Relaxed crystal structures

SbS (P21/c), relaxed in r2SCAN+rVV10:
{"group": "P2_1/n", "cell": {"a": 9.624, "b": 14.477, "c": 6.996, "beta": 107.69}, "sites": [["Sb", "4e", 0.1092, 0.0333, 0.7683], ["Sb", "4e", 0.4392, 0.8643, 0.8585], ["Sb", "4e", 0.3278, 0.8746, 0.2065], ["Sb", "4e", 0.0221, 0.8371, 0.711], ["S", "4e", 0.3459, 0.0136, 0.7069], ["S", "4e", 0.2101, 0.0281, 0.1325], ["S", "4e", 0.2365, 0.7752, 0.6384], ["S", "4e", 0.0997, 0.7903, 0.0624]]}

SbS (C2/c), relaxed in r2SCAN+rVV10:
{"group": "C2/c", "cell": {"a": 11.529, "b": 11.417, "c": 7.63, "beta": 111.79}, "sites": [["Sb", "8f", 0.0367, 0.2149, 0.0221], ["Sb", "8f", 0.1487, 0.3967, 0.5002], ["S", "4e", 0, 0.0843, 0.25], ["S", "4e", 0, 0.5282, 0.25], ["S", "8f", 0.2192, 0.3146, 0.25]]}

SbS (C2/c), relaxed in PBEsol:
{"group": "C2/c", "cell": {"a": 11.346, "b": 11.17, "c": 7.516, "beta": 112.2}, "sites": [["Sb", "8f", 0.0361, 0.2133, 0.017], ["Sb", "8f", 0.1523, 0.3972, 0.5125], ["S", "4e", 0, 0.079, 0.25], ["S", "4e", 0, 0.5337, 0.25], ["S", "8f", 0.2233, 0.3151, 0.2527]]}

PoS (P42/mmc), relaxed in r2SCAN+rVV10:
{"group": "P4_2/mmc", "cell": {"a": 4.149, "c": 7.328}, "sites": [["Po", "2c", 0, 0.5, 0], ["S", "2e", 0, 0, 0.25]]}

PoS (Cccm), relaxed in r2SCAN+rVV10:
{"group": "Cccm", "cell": {"a": 4.537, "b": 6.836, "c": 7.411}, "sites": [["Po", "4e", 0.25, 0.25, 0], ["S", "4a", 0, 0, 0.25]]}

TeS (Cccm), relaxed in r2SCAN+rVV10:
{"group": "Cccm", "cell": {"a": 4.375, "b": 6.597, "c": 7.306}, "sites": [["Te", "4e", 0.25, 0.25, 0], ["S", "4a", 0, 0, 0.25]]}

SbS (I41/a), relaxed in r2SCAN+rVV10:
{"group": "I4_1/a", "origin": 1, "cell": {"a": 9.627, "c": 12.508}, "sites": [["Sb", "16f", -0.1345, 0.0674, 0.1347], ["S", "16f", -0.0939, 0.2435, -0.0039]]}

TlS (C2/c), relaxed in r2SCAN+rVV10:
{"group": "C2/c", "cell": {"a": 11.081, "b": 11.072, "c": 14.2, "beta": 92.55}, "sites": [["Tl", "8f", 0.5087, 0.3778, 0.1178], ["Tl", "8f", 0.2464, 0.1239, 0.3746], ["Tl", "8f", 0.1204, 0.2387, 0.1367], ["Tl", "8f", 0.1273, 0.4832, 0.3557], ["S", "4e", 0, 0.1021, 0.25], ["S", "4e", 0, 0.6228, 0.25], ["S", "8f", 0.2084, 0.075, 0.0357], ["S", "8f", 0.2615, 0.3679, 0.2364], ["S", "8f", 0.0446, 0.331, 0.4674]]}
